Relaxed point defects in Y4Bi4Sn6RhAuO28 (P1)

Each is one defect in a periodic cell, named by the atoms that it adds and removes. Nearby atoms may have rearranged, and its site needn't be the most stable one. Unless it was free, the lattice is the bulk crystal's, which may come from another functional.

Bi in place of one O atom (Au2Bi9O55Rh2Sn12Y8, charge +5), loosely relaxed in r2SCAN:
88
Lattice="-7.4344 -0.0006 -7.3707 7.4387 0.0344 -7.3748 -0.0247 -10.5173 0.0057" pbc="T T T"
Y -0.379 -10.451 -14.221
O -0.401 -6.402 -13.092
O 0.29 -3.833 -13.046
Au 1.826 -2.535 -12.858
Bi -1.949 -2.608 -12.782
O 0.29 -1.209 -12.481
O -0.526 -9.164 -12.438
Sn -3.651 -10.462 -11.094
O 1.787 -9.488 -11.082
O 1.851 -6.486 -11.116
O 1.909 -3.462 -11.052
Sn 3.596 -10.433 -10.969
O -1.976 -6.898 -10.983
Y -0.063 -5.256 -11.008
Y -3.707 -5.165 -11.049
Y 3.701 -5.163 -10.991
O -1.859 -0.85 -11.025
Sn -0.049 -10.413 -10.879
O -1.859 -4 -10.935
O -3.493 -9.189 -9.442
O 3.976 -9.137 -9.412
O 0.392 -1.191 -9.38
O 3.351 -1.206 -9.416
O -4.236 -1.136 -9.432
O -0.454 -9.193 -9.322
Sn 1.854 -2.584 -9.163
Sn -1.928 -7.783 -9.146
Sn 5.545 -7.8 -9.132
Bi 1.943 -7.714 -9.055
Sn -5.612 -2.72 -9.141
Bi -1.805 -2.725 -9.065
Bi 5.413 -2.695 -9.079
Bi -5.79 -10.119 -8.971
Bi -5.505 -7.195 -8.884
O -0.354 -6.465 -8.898
O 0.305 -3.896 -8.9
O 3.405 -3.912 -8.895
O 3.962 -6.469 -8.827
O -3.448 -6.359 -8.813
O -3.963 -3.843 -8.844
Y 0.049 -10.458 -7.365
Y 3.623 -10.462 -7.378
O 1.853 -9.132 -7.266
O 5.581 -8.691 -7.288
O -2.069 -8.591 -7.288
O 1.852 -6.105 -7.298
O -5.592 -5.771 -7.284
Sn -0.007 -5.201 -7.329
Rh 3.637 -5.157 -7.294
Sn 7.314 -5.09 -7.262
O -1.855 -4.259 -7.308
O 5.463 -4.232 -7.316
O -5.802 -1.669 -7.307
O 1.884 -1.673 -7.277
O -1.801 -1.129 -7.27
Rh -3.732 -5.052 -7.244
O 5.466 -1.167 -7.228
Y -3.421 -10.378 -7.113
O 3.885 -6.455 -5.732
O -3.546 -6.447 -5.696
O -0.376 -6.393 -5.714
O 0.355 -3.899 -5.73
O 3.4 -3.922 -5.735
O -4.007 -3.841 -5.728
Sn -1.902 -7.721 -5.459
Bi 1.926 -7.744 -5.501
Sn 5.484 -7.737 -5.473
Bi -1.871 -2.615 -5.466
Au 1.864 -2.595 -5.477
Bi -5.436 -7.801 -5.378
O -0.428 -9.161 -5.326
O 0.276 -1.296 -5.316
O -4.146 -1.193 -5.278
O 3.921 -9.122 -5.235
O 3.391 -1.302 -5.224
O -3.47 -9.106 -5.14
Sn -0.246 -10.493 -3.855
O -2.003 -0.857 -3.789
Y -0.077 -5.192 -3.67
O 1.881 -3.53 -3.674
O 1.774 -9.782 -3.648
O -1.888 -6.908 -3.585
O -1.908 -3.986 -3.601
O 1.835 -6.351 -3.432
O 0.425 -1.231 -2.265
O -0.451 -9.29 -2.175
O 0.218 -3.921 -1.537
O -0.32 -6.508 -1.416

Bi in place of one O atom (Au2Bi9O55Rh2Sn12Y8, charge -1), loosely relaxed in r2SCAN:
88
Lattice="-7.4344 -0.0006 -7.3707 7.4387 0.0344 -7.3748 -0.0247 -10.5173 0.0057" pbc="T T T"
Sn -0.131 -5.057 -14.559
Y -0.349 -10.41 -14.161
O -0.448 -6.327 -13.031
O 0.195 -3.733 -13.014
Au 1.793 -2.467 -12.899
O -0.225 -1.121 -12.506
O -0.479 -9.034 -12.392
O 1.758 -9.78 -11.166
O 1.89 -3.412 -11.081
Sn 3.661 0.02 -11.055
O -2.071 -6.959 -10.988
Y 3.766 -5.18 -10.988
Y 0.066 -5.035 -11.009
Sn -0.168 -10.433 -10.899
O -1.931 -4.018 -10.892
O 1.855 -6.176 -10.793
O -2.01 -0.827 -10.764
O 3.491 -1.308 -9.58
O 3.998 -9.163 -9.488
O -3.595 -9.122 -9.475
O 0.274 -1.295 -9.513
O -0.493 -9.183 -9.351
O -4.313 -1.089 -9.442
Sn 5.561 -7.808 -9.178
Sn -1.961 -7.749 -9.154
Sn 1.888 -2.533 -9.216
Bi 1.911 -7.621 -9.136
Bi 5.461 -2.679 -9.059
Sn -5.597 -2.703 -9.02
Bi -1.853 -2.689 -9.024
O -0.383 -6.465 -8.864
O -3.473 -6.232 -8.865
O 3.43 -3.89 -8.885
Bi -5.444 -7.157 -8.758
O 3.997 -6.504 -8.824
O 0.395 -3.893 -8.835
O -3.881 -3.437 -8.265
O 1.931 -1.324 -7.605
Y 3.581 -10.467 -7.465
Y 0.146 -0.028 -7.467
O 1.868 -6.141 -7.364
O 1.836 -9.123 -7.32
O -2.161 -8.561 -7.334
O 5.675 -8.636 -7.324
Sn 0.058 -5.204 -7.289
Rh 3.645 -5.175 -7.304
O -1.76 -4.318 -7.266
O 5.429 -4.235 -7.267
O -5.935 -1.471 -7.3
O -1.819 -1.09 -7.331
O 5.458 -1.129 -7.277
Y -3.503 -10.375 -7.163
O -5.575 -5.679 -7.182
Rh -3.627 -5.072 -7.13
O 3.886 -6.492 -5.778
O -3.521 -6.578 -5.744
O -0.31 -6.485 -5.723
O 3.341 -3.989 -5.655
O 0.446 -4.033 -5.605
Bi -5.471 -7.981 -5.456
Sn -1.89 -7.755 -5.484
Bi 1.85 -7.81 -5.522
Sn 5.491 -7.716 -5.49
O -3.656 -4.047 -5.463
Bi -1.949 -2.719 -5.459
Au 1.874 -2.632 -5.484
O 0.355 -1.3 -5.478
O -0.432 -9.198 -5.429
Bi 5.432 -2.562 -5.393
O -4.045 -1.27 -5.371
O 3.985 -9.15 -5.291
O 3.37 -1.251 -5.31
O -3.415 -9.182 -5.159
Sn -0.185 -0.064 -4.003
Sn 3.697 -10.455 -3.766
O 1.743 -9.782 -3.824
Y 3.693 -5.278 -3.767
O -1.958 -0.897 -3.847
O -1.861 -6.918 -3.612
Y 0.098 -5.184 -3.595
O 1.843 -6.602 -3.533
O -1.753 -3.991 -3.522
O 1.992 -3.985 -3.164
O -0.51 -9.287 -2.367
O 0.432 -1.288 -2.411
Bi 1.523 -10.058 -1.668
O -0.31 -6.468 -1.384
O 0.152 -3.777 -1.316

Bi in place of one O atom (Au2Bi9O55Rh2Sn12Y8, charge -3), loosely relaxed in r2SCAN:
88
Lattice="-7.4344 -0.0006 -7.3707 7.4387 0.0344 -7.3748 -0.0247 -10.5173 0.0057" pbc="T T T"
O -0.385 -6.398 -13.211
O 0.834 -4.197 -13.054
Sn -1.85 -7.773 -12.878
Bi -1.906 -2.268 -12.767
Au 1.82 -2.35 -12.832
O 0.122 -1.049 -12.745
O -0.268 -9.071 -12.646
Sn -0.015 -10.384 -11.072
Y -0.01 -5.335 -11.103
Sn 3.644 -10.433 -11.011
O 1.824 -9.509 -11
O -1.469 -7.119 -11.014
O -1.811 -0.657 -10.963
O 1.923 -6.537 -10.935
O -1.822 -4.09 -10.918
O 1.676 -3.95 -10.406
Y 3.538 -5.221 -10.045
O -4.011 -1.408 -9.819
O 3.969 -9.146 -9.453
O 3.373 -1.232 -9.481
O 0.448 -1.098 -9.497
O -3.422 -9.237 -9.426
O -0.297 -9.129 -9.422
O -3.523 -6.599 -9.392
Bi -5.513 -7.765 -9.278
Bi 1.694 -7.933 -9.177
Sn -1.891 -7.807 -9.182
Sn 5.501 -7.821 -9.137
Bi -1.932 -2.771 -9.09
O -4.114 -3.87 -9.038
Bi 5.541 -2.616 -9.014
Sn 1.803 -2.514 -9.004
O -0.305 -6.423 -8.802
O 3.466 -3.648 -8.468
O 3.985 -6.591 -8.435
O 0.182 -3.465 -8.245
Rh -3.827 -5.321 -7.671
O -5.543 -1.276 -7.665
O -5.66 -6.216 -7.643
O -2.032 -4.442 -7.613
Y -3.791 -10.458 -7.383
Y -7.408 -10.433 -7.401
Y -0.046 -10.443 -7.368
O -5.579 -9.127 -7.371
O -1.843 -8.755 -7.383
Y 3.699 -10.408 -7.347
O 1.812 -9.223 -7.282
O 5.54 -8.731 -7.312
O -1.891 -1.169 -7.261
O 5.622 -1.101 -7.345
Sn -0.123 -5.143 -7.19
O 5.631 -4.199 -7.215
O 1.917 -1.463 -7.224
O 1.845 -5.813 -7.023
Rh 3.738 -5.045 -7.046
O -3.491 -6.795 -6.287
O -0.381 -6.588 -5.744
O 4.009 -6.375 -5.551
O 3.478 -3.668 -5.626
Bi -5.483 -7.872 -5.55
Sn -1.934 -7.861 -5.52
Bi 1.942 -7.634 -5.533
O -0.354 -4.042 -5.493
Au 1.798 -2.544 -5.501
Bi -4.284 -4.548 -5.43
Bi -1.8 -2.405 -5.403
O 3.795 -0.976 -5.413
O -0.475 -9.264 -5.257
O 0.157 -1.348 -5.285
O -4.144 -1.031 -5.318
O -3.502 -9.141 -5.214
O 3.968 -8.93 -5.118
O 1.807 -9.702 -3.779
O -1.918 -0.774 -3.765
Sn -0.062 -10.44 -3.687
Sn 3.708 -10.404 -3.709
O 1.696 -6.317 -3.678
Y -0.253 -5.237 -3.65
Y 3.533 -4.995 -3.697
O 1.646 -3.522 -3.738
O -2.115 -6.98 -3.638
O -2.169 -4.087 -3.397
O 0.199 -1.278 -2.238
O -0.425 -9.181 -2.121
Sn 1.805 -2.486 -1.908
O -0.513 -6.423 -1.574
O 0.299 -3.838 -1.478
Sn -0.003 -5.202 -0.007

Bi in place of one O atom (Au2Bi9O55Rh2Sn12Y8, charge +2, atomic moments summing to 0.9 μB), loosely relaxed in r2SCAN:
88
Lattice="-7.4344 -0.0006 -7.3707 7.4387 0.0344 -7.3748 -0.0247 -10.5173 0.0057" pbc="T T T"
O -0.458 -6.376 -13.134
O 0.254 -3.894 -13.042
Bi -1.845 -2.468 -12.87
Bi 1.778 -7.881 -12.792
Au 1.739 -2.601 -12.74
O -0.033 -1.055 -12.706
O -0.363 -8.984 -12.534
Sn -0.096 -10.376 -11.064
O 1.785 -9.599 -11.081
Y -0.082 -5.28 -11.053
Sn 3.63 -10.44 -11.03
O -1.886 -6.862 -11.018
O 1.81 -6.409 -10.954
Y -3.745 -5.171 -10.98
O 1.992 -3.568 -11.012
Sn -3.82 -10.476 -10.95
O -1.849 -3.916 -10.922
O -1.931 -0.813 -10.909
Y 3.707 -5.277 -10.835
O 0.363 -1.287 -9.607
O 3.973 -9.141 -9.469
O 3.384 -1.208 -9.451
O -3.404 -9.202 -9.406
O -0.42 -9.213 -9.405
O -4.183 -1.247 -9.377
Bi -1.517 -2.447 -9.307
Sn -1.901 -7.79 -9.205
Sn 1.909 -2.58 -9.171
Sn 5.493 -7.799 -9.11
Bi -5.636 -7.743 -9.109
Bi 1.862 -7.688 -9.069
Bi 5.451 -2.699 -9.054
O -3.562 -6.577 -9.041
O -0.325 -6.495 -8.892
O -4.305 -4.046 -8.903
O 0.316 -3.859 -8.882
O 3.947 -6.462 -8.815
O 3.421 -3.912 -8.844
Y 3.682 -10.404 -7.364
Y -3.628 -10.217 -7.356
O -1.96 -4.512 -7.4
O 5.503 -1.166 -7.359
Y 7.355 -10.425 -7.33
Y -0.041 -10.238 -7.292
O -5.62 -9.289 -7.278
O 1.868 -9.167 -7.272
O 5.464 -8.718 -7.292
O -1.935 -8.568 -7.314
O -5.679 -6.22 -7.313
O 1.834 -6.041 -7.319
Rh -3.83 -5.494 -7.32
Sn -0.049 -5.198 -7.322
Sn 7.383 -5.154 -7.329
Rh 3.641 -5.149 -7.269
O 5.507 -4.252 -7.336
O -5.756 -1.868 -7.279
O 1.84 -1.623 -7.324
O -1.758 -1.002 -7.227
Bi -3.645 -2.961 -7.138
O 3.417 -3.922 -5.768
O 0.333 -3.807 -5.792
O 3.891 -6.455 -5.709
O -0.386 -6.406 -5.701
O -3.52 -6.412 -5.614
Sn 5.479 -7.756 -5.493
Au 1.909 -2.569 -5.534
Sn -1.927 -7.754 -5.445
Bi 1.942 -7.763 -5.435
O -3.455 -9.161 -5.222
O -0.41 -9.134 -5.215
Bi -1.462 -2.324 -5.247
O -4.133 -1.34 -5.18
O 3.399 -1.247 -5.234
O 3.992 -9.155 -5.134
O 0.396 -1.179 -5.144
O -1.859 -0.709 -3.755
O 1.817 -9.547 -3.65
O -1.929 -3.983 -3.698
O 1.863 -3.476 -3.744
Sn -0.038 -10.316 -3.586
O -1.928 -6.929 -3.58
O 1.798 -6.367 -3.588
Y -0.122 -5.3 -3.614
O 0.253 -1.156 -2.08
O -0.411 -9.13 -2.015
Sn 1.672 -2.551 -1.934
O 0.199 -3.919 -1.58
O -0.409 -6.476 -1.506

Bi in place of one O atom (Au2Bi9O55Rh2Sn12Y8, charge -2, atomic moments summing to 0.9 μB), loosely relaxed in r2SCAN:
88
Lattice="-7.4344 -0.0006 -7.3707 7.4387 0.0344 -7.3748 -0.0247 -10.5173 0.0057" pbc="T T T"
O -0.382 -6.384 -13.179
O 0.817 -4.168 -13.05
Sn -1.851 -7.762 -12.869
Au 1.869 -2.336 -12.882
Bi -1.9 -2.316 -12.799
O 0.128 -1.056 -12.738
O -0.263 -9.047 -12.597
Sn -0.028 -10.407 -11.063
Sn 3.658 -10.432 -11.028
O 1.82 -9.531 -10.996
O -1.57 -7.064 -10.991
Y -0.026 -5.328 -11.028
O -1.821 -4.062 -10.952
O 1.92 -6.535 -10.916
O -1.826 -0.682 -10.934
O 1.799 -3.938 -10.51
Y 3.591 -5.284 -9.992
O -4.027 -1.296 -9.678
O -3.434 -9.184 -9.463
O 3.383 -1.247 -9.508
O 0.425 -1.141 -9.499
O 3.954 -9.155 -9.438
O -0.298 -9.134 -9.42
O -3.548 -6.567 -9.26
Bi 1.725 -7.97 -9.169
Sn -1.899 -7.813 -9.158
Sn 5.515 -7.855 -9.124
O -4.072 -3.83 -9.058
Bi -1.879 -2.682 -9.135
Bi 5.529 -2.597 -9.073
Sn 1.827 -2.532 -9.042
O -0.357 -6.421 -8.781
O 3.468 -3.672 -8.473
O 4.005 -6.639 -8.383
O 0.198 -3.606 -8.443
Rh -3.761 -5.247 -7.698
O -5.621 -1.301 -7.657
O -5.622 -6.131 -7.62
Y -3.824 -10.507 -7.501
O -2.05 -4.336 -7.531
Y -7.428 -10.436 -7.387
O -5.583 -9.136 -7.359
O -1.871 -8.769 -7.369
O 5.608 -1.127 -7.384
Y -0.063 -10.429 -7.334
Y 3.701 -10.413 -7.322
O 1.811 -9.234 -7.277
O 5.577 -8.753 -7.295
O 1.903 -1.493 -7.253
O -1.887 -1.178 -7.303
Sn -0.113 -5.147 -7.184
O 5.628 -4.203 -7.223
O 1.846 -5.829 -7.032
Rh 3.741 -5.06 -7.042
O -3.448 -6.703 -6.275
O -0.383 -6.573 -5.723
O 3.485 -3.674 -5.637
Bi -5.496 -7.917 -5.518
Sn -1.94 -7.846 -5.512
Bi 1.943 -7.648 -5.521
O 3.997 -6.382 -5.547
O -0.311 -4.017 -5.512
Au 1.804 -2.541 -5.517
Bi -4.419 -4.619 -5.352
Bi -1.826 -2.41 -5.419
O -4.101 -1.007 -5.369
O 3.802 -1.003 -5.395
O -0.479 -9.25 -5.255
O 0.156 -1.337 -5.308
O -3.518 -9.079 -5.166
O 3.975 -8.954 -5.155
O 1.808 -9.695 -3.787
O -1.916 -0.774 -3.763
Sn -0.059 -10.444 -3.702
Sn 3.709 -10.395 -3.713
O 1.708 -6.311 -3.666
Y -0.254 -5.232 -3.66
Y 3.555 -5.005 -3.706
O 1.69 -3.503 -3.741
O -2.111 -6.974 -3.605
O -2.22 -4.114 -3.483
O 0.188 -1.303 -2.272
O -0.413 -9.201 -2.119
Bi 1.858 -7.728 -1.864
Sn 1.791 -2.492 -1.913
O -0.471 -6.466 -1.553
O 0.291 -3.863 -1.507
Sn -0.01 -5.199 -0.001

Bi in place of one Y atom (Au2Bi9O56Rh2Sn12Y7, charge +2), loosely relaxed in r2SCAN:
88
Lattice="-7.4344 -0.0006 -7.3707 7.4387 0.0344 -7.3748 -0.0247 -10.5173 0.0057" pbc="T T T"
Sn -0.039 -5.16 -14.694
O -0.416 -6.39 -13.106
O 0.319 -3.853 -13.112
Au 1.837 -2.55 -12.873
Bi 1.799 -7.945 -12.764
Bi -1.867 -2.459 -12.788
O -0.378 -9.127 -12.574
O 0.303 -1.253 -12.58
O 1.8 -9.587 -11.08
Bi 3.675 -5.182 -11.081
O 1.849 -3.441 -11.061
O -1.897 -0.761 -11.143
Sn -3.788 -10.45 -10.986
Sn -0.059 -10.426 -10.993
Sn 3.653 -10.429 -10.992
O -1.962 -6.899 -11.001
Y -0.092 -5.221 -11.015
O -1.916 -3.975 -10.967
O 1.8 -6.404 -10.933
O -0.425 -9.161 -9.433
O -3.471 -9.138 -9.433
O 3.961 -9.116 -9.437
O -4.064 -1.231 -9.419
O 0.352 -1.157 -9.427
O 3.376 -1.217 -9.429
Sn -1.925 -7.795 -9.153
Sn 5.53 -7.798 -9.151
Sn -5.611 -2.577 -9.17
Sn 1.812 -2.542 -9.167
Bi -5.535 -7.652 -9.031
Bi 1.839 -7.671 -9.035
Bi -1.983 -2.723 -9.05
Bi 5.512 -2.677 -9.048
O -0.366 -6.472 -8.882
O -4.056 -3.912 -8.862
O 0.283 -3.884 -8.903
O -3.47 -6.447 -8.8
O 3.963 -6.442 -8.787
O 3.381 -3.885 -8.841
Y -3.759 -10.43 -7.353
Y -0.08 -10.39 -7.394
Y 3.678 -10.416 -7.36
Y 7.36 -10.39 -7.409
O 1.84 -6.025 -7.365
O 5.505 -4.287 -7.365
O -5.631 -9.246 -7.269
O 1.813 -9.222 -7.279
O -1.938 -8.697 -7.317
O 5.501 -8.69 -7.316
O -5.593 -6.034 -7.338
Rh -3.79 -5.16 -7.286
Sn -0.04 -5.174 -7.323
Rh 3.645 -5.151 -7.336
O -1.929 -4.303 -7.341
O -5.617 -1.678 -7.29
O 1.837 -1.664 -7.285
O -1.884 -1.134 -7.269
O 5.551 -1.129 -7.278
O -3.484 -6.426 -5.788
O 3.94 -6.431 -5.783
O -4.051 -3.876 -5.833
O 3.373 -3.898 -5.805
O -0.416 -6.407 -5.734
O 0.325 -3.872 -5.74
Sn -1.911 -7.81 -5.489
Sn 5.505 -7.775 -5.495
Au 1.849 -2.583 -5.498
Bi 1.868 -7.919 -5.395
Bi -1.814 -2.45 -5.423
O -0.383 -9.166 -5.213
O -3.49 -9.136 -5.192
O 3.952 -9.135 -5.197
O -4.085 -1.28 -5.221
O 0.31 -1.28 -5.206
O 3.363 -1.282 -5.215
O -1.893 -0.776 -3.77
O 1.805 -9.6 -3.707
Y 3.677 -5.199 -3.716
O 1.875 -3.487 -3.687
Sn -0.046 -10.439 -3.627
O -1.932 -6.943 -3.625
O 1.834 -6.41 -3.568
Y -0.049 -5.255 -3.644
O -1.884 -3.983 -3.607
O -0.435 -9.209 -2.055
O 0.344 -1.201 -2.069
O -0.365 -6.492 -1.508
O 0.278 -3.902 -1.529

Bi in place of one Rh atom (Au2Bi9O56RhSn12Y8, charge +2), loosely relaxed in r2SCAN:
88
Lattice="-7.4344 -0.0006 -7.3707 7.4387 0.0344 -7.3748 -0.0247 -10.5173 0.0057" pbc="T T T"
O -0.436 -6.38 -13.12
O 0.31 -3.84 -13.115
Au 1.81 -2.52 -12.845
Bi 1.775 -7.971 -12.741
O -0.371 -9.131 -12.555
O 0.306 -1.223 -12.601
O 1.793 -9.594 -11.082
Sn -3.786 -10.446 -10.984
Sn -0.061 -10.449 -10.987
Sn 3.655 -10.428 -10.994
O -1.91 -6.926 -11.006
O 1.825 -6.386 -10.974
Y -0.059 -5.22 -11.021
Y 3.694 -5.192 -10.953
O -1.896 -3.972 -10.964
O 1.808 -3.425 -11.041
O -1.898 -0.804 -11.049
O -3.455 -9.155 -9.422
O -0.407 -9.204 -9.416
O 3.987 -9.138 -9.439
O -4.073 -1.216 -9.413
O 0.297 -1.229 -9.431
O 3.349 -1.191 -9.43
Sn -1.887 -7.831 -9.172
Bi -1.816 -2.54 -9.166
Sn 5.507 -7.776 -9.141
Bi 1.891 -7.649 -9.061
Bi 5.473 -2.682 -9.078
Sn 1.838 -2.556 -9.15
O -3.441 -6.48 -8.911
O -0.353 -6.479 -8.873
O -4.086 -3.878 -8.926
O 0.303 -3.893 -8.885
O 3.397 -3.888 -8.898
O 3.953 -6.443 -8.844
Y 3.675 -10.415 -7.355
Y 7.351 -10.422 -7.366
O -5.656 -6.068 -7.363
Y -3.754 -10.418 -7.349
Y -0.063 -10.361 -7.34
O -5.648 -9.258 -7.286
O 1.83 -9.199 -7.29
O -1.93 -8.676 -7.312
O 5.521 -8.697 -7.316
O 1.858 -6.061 -7.331
Bi -3.774 -5.179 -7.32
Sn 0.001 -5.188 -7.317
Rh 3.647 -5.139 -7.302
Sn 7.353 -5.147 -7.331
O -1.871 -4.273 -7.322
O 5.494 -4.235 -7.332
O -5.613 -1.683 -7.283
O 1.849 -1.653 -7.28
O -1.869 -1.119 -7.286
O 5.533 -1.138 -7.284
O 3.403 -3.901 -5.752
O 3.918 -6.457 -5.741
O -3.42 -6.435 -5.705
O -0.38 -6.429 -5.732
O -4.124 -3.863 -5.699
O 0.336 -3.872 -5.739
Sn -1.89 -7.828 -5.462
Bi 1.913 -7.808 -5.464
Sn 5.506 -7.779 -5.497
Au 1.857 -2.581 -5.489
Bi 5.508 -2.537 -5.475
Bi -1.803 -2.44 -5.405
O -0.384 -9.189 -5.218
O 3.975 -9.155 -5.191
O -3.483 -9.149 -5.194
O -4.105 -1.262 -5.214
O 0.299 -1.268 -5.196
O 3.364 -1.273 -5.205
O -1.888 -0.771 -3.753
Y 3.687 -5.207 -3.694
O 1.858 -3.471 -3.679
Sn -0.039 -10.428 -3.626
O 1.81 -9.567 -3.634
O -1.933 -6.938 -3.62
O 1.818 -6.409 -3.576
Y -0.064 -5.235 -3.643
O -1.896 -3.992 -3.616
O -0.382 -9.137 -2.068
O 0.326 -1.163 -2.05
Bi 1.746 -7.837 -1.792
Sn 1.798 -2.535 -1.814
O -0.389 -6.47 -1.515
O 0.27 -3.882 -1.522

Bi in place of one Rh atom (Au2Bi9O56RhSn12Y8, charge +1, atomic moments summing to 0.9 μB), loosely relaxed in r2SCAN:
88
Lattice="-7.4344 -0.0006 -7.3707 7.4387 0.0344 -7.3748 -0.0247 -10.5173 0.0057" pbc="T T T"
O -0.443 -6.366 -13.115
O 0.255 -3.81 -13.107
Bi 1.791 -7.944 -12.76
Bi -1.854 -2.511 -12.839
Au 1.815 -2.519 -12.843
O 0.115 -1.139 -12.648
O -0.376 -9.063 -12.538
O 1.794 -9.626 -11.109
Sn -3.804 -10.44 -10.975
Sn -0.085 -10.43 -11.007
Sn 3.66 -10.441 -11.002
O -1.924 -6.911 -11.001
O 1.826 -6.391 -10.981
Y -0.058 -5.206 -11.017
Y 3.694 -5.179 -10.971
O -1.887 -3.962 -10.964
O 1.855 -3.461 -11.045
O -1.93 -0.794 -10.987
O 3.982 -9.135 -9.454
O 0.296 -1.244 -9.462
O -0.403 -9.209 -9.42
O -3.468 -9.141 -9.419
O -4.087 -1.209 -9.404
O 3.347 -1.198 -9.431
Sn -1.884 -7.835 -9.173
Sn 1.843 -2.57 -9.168
Bi -1.836 -2.532 -9.169
Sn 5.505 -7.775 -9.14
Bi 1.902 -7.674 -9.067
Bi 5.458 -2.674 -9.08
O -3.431 -6.482 -8.904
O -0.339 -6.491 -8.88
O -4.092 -3.871 -8.904
O 0.327 -3.91 -8.901
O 3.406 -3.893 -8.902
O 3.95 -6.448 -8.849
O -1.832 -4.288 -7.366
Y -3.763 -10.428 -7.343
Y -0.062 -10.379 -7.327
Y 3.665 -10.421 -7.347
Y 7.353 -10.429 -7.335
O -5.651 -9.251 -7.291
O 1.825 -9.204 -7.294
O -1.909 -8.691 -7.316
O 5.499 -8.693 -7.312
O 1.864 -6.085 -7.333
O -5.658 -6.041 -7.329
Bi -3.746 -5.194 -7.306
Sn 0.019 -5.192 -7.325
Rh 3.647 -5.14 -7.303
Sn 7.352 -5.13 -7.321
O 5.489 -4.226 -7.337
O 1.833 -1.664 -7.294
O -5.638 -1.643 -7.272
O -1.875 -1.12 -7.295
O 5.516 -1.135 -7.31
O -3.45 -6.539 -5.726
O 3.91 -6.452 -5.737
O -0.387 -6.433 -5.74
O -3.936 -3.937 -5.666
O 0.367 -3.905 -5.729
O 3.387 -3.909 -5.746
Sn -1.882 -7.848 -5.46
Bi 1.924 -7.79 -5.476
Sn 5.5 -7.761 -5.494
Au 1.859 -2.577 -5.491
Bi -1.876 -2.468 -5.409
O -3.469 -9.179 -5.203
O -0.381 -9.204 -5.216
O 3.967 -9.145 -5.184
O -4.04 -1.291 -5.217
O 0.316 -1.254 -5.207
O 3.332 -1.228 -5.218
Y 3.687 -5.178 -3.692
O 1.867 -3.449 -3.668
O -1.885 -0.79 -3.729
Sn -0.046 -10.444 -3.624
O 1.797 -9.549 -3.61
O -1.914 -6.94 -3.623
O 1.824 -6.402 -3.585
Y -0.058 -5.229 -3.645
O -1.883 -3.994 -3.609
O -0.38 -9.126 -2.075
O 0.322 -1.16 -2.043
Bi 1.743 -7.837 -1.783
Sn 1.797 -2.528 -1.786
O -0.39 -6.469 -1.501
O 0.276 -3.881 -1.52

Bi in place of one Au atom (AuBi9O56Rh2Sn12Y8, charge -1, atomic moments summing to 0.9 μB), loosely relaxed in r2SCAN:
88
Lattice="-7.4344 -0.0006 -7.3707 7.4387 0.0344 -7.3748 -0.0247 -10.5173 0.0057" pbc="T T T"
Sn -0.039 -5.188 -14.698
O -0.402 -6.443 -13.121
O 0.291 -3.939 -13.093
Bi 1.861 -2.55 -12.869
Bi 1.89 -7.853 -12.779
O -0.405 -9.153 -12.582
O 0.32 -1.176 -12.589
O 1.794 -9.561 -11.053
O -1.884 -0.779 -11.084
Sn -3.764 -10.469 -11.007
Sn -0.066 -10.416 -10.991
Sn 3.64 -10.4 -10.967
O -1.915 -6.921 -10.998
Y -0.078 -5.25 -11.006
Y 3.703 -5.172 -11.022
O -1.894 -4.01 -10.974
O 1.896 -3.451 -10.959
O 1.827 -6.369 -10.942
O -4.055 -1.248 -9.464
O -3.477 -9.156 -9.443
O -0.453 -9.169 -9.428
O 3.945 -9.11 -9.404
O 3.363 -1.199 -9.402
O 0.39 -1.147 -9.424
Sn 5.51 -7.78 -9.16
Sn -1.928 -7.802 -9.144
Bi -2.01 -2.724 -9.071
Sn 1.838 -2.553 -9.101
Bi 5.471 -2.649 -9.093
Bi -5.538 -7.657 -9.044
Bi 1.901 -7.622 -9.019
O -3.503 -6.492 -8.874
O -0.384 -6.457 -8.857
O 3.937 -6.452 -8.866
O -4.034 -3.909 -8.905
O 0.291 -3.874 -8.874
O 3.423 -3.858 -8.824
Y -3.76 -10.419 -7.368
Y -0.067 -10.442 -7.393
Y 7.347 -10.373 -7.381
O -5.598 -6.085 -7.354
O -1.928 -4.284 -7.358
O 5.547 -4.29 -7.377
O -5.603 -1.661 -7.382
Y 3.663 -10.417 -7.343
O -5.625 -9.238 -7.264
O 1.798 -9.218 -7.273
O -1.956 -8.7 -7.3
O 5.519 -8.691 -7.329
O 1.844 -6.008 -7.32
Rh -3.772 -5.19 -7.321
Rh 3.704 -5.167 -7.287
Sn -0.038 -5.142 -7.304
O 1.82 -1.611 -7.261
O -1.926 -1.146 -7.338
O 5.54 -1.119 -7.287
O 3.936 -6.518 -5.757
O -4.024 -3.967 -5.751
O -3.527 -6.471 -5.742
O -0.432 -6.357 -5.725
O 3.6 -4.002 -5.721
O 0.257 -3.799 -5.731
Sn 5.512 -7.803 -5.491
Sn -1.937 -7.749 -5.484
Au 1.849 -2.566 -5.486
Bi 5.45 -2.556 -5.457
Bi 1.839 -7.917 -5.401
Bi -1.781 -2.428 -5.438
O 0.041 -1.084 -5.331
O 3.967 -9.175 -5.213
O -3.474 -9.106 -5.152
O 3.427 -1.323 -5.22
O -4.035 -1.169 -5.23
O -0.377 -9.006 -5.132
O 1.804 -9.672 -3.77
Sn -0.095 -10.425 -3.652
Y 3.685 -5.232 -3.712
O 1.883 -3.529 -3.704
O -1.956 -6.886 -3.615
O 1.805 -6.408 -3.579
Y -0.056 -5.208 -3.642
O -1.888 -3.978 -3.59
O -1.937 -0.773 -3.607
O -0.447 -9.206 -2.055
O 0.343 -1.226 -2.142
Sn 1.832 -2.584 -1.859
O -0.368 -6.499 -1.517
O 0.322 -3.926 -1.521
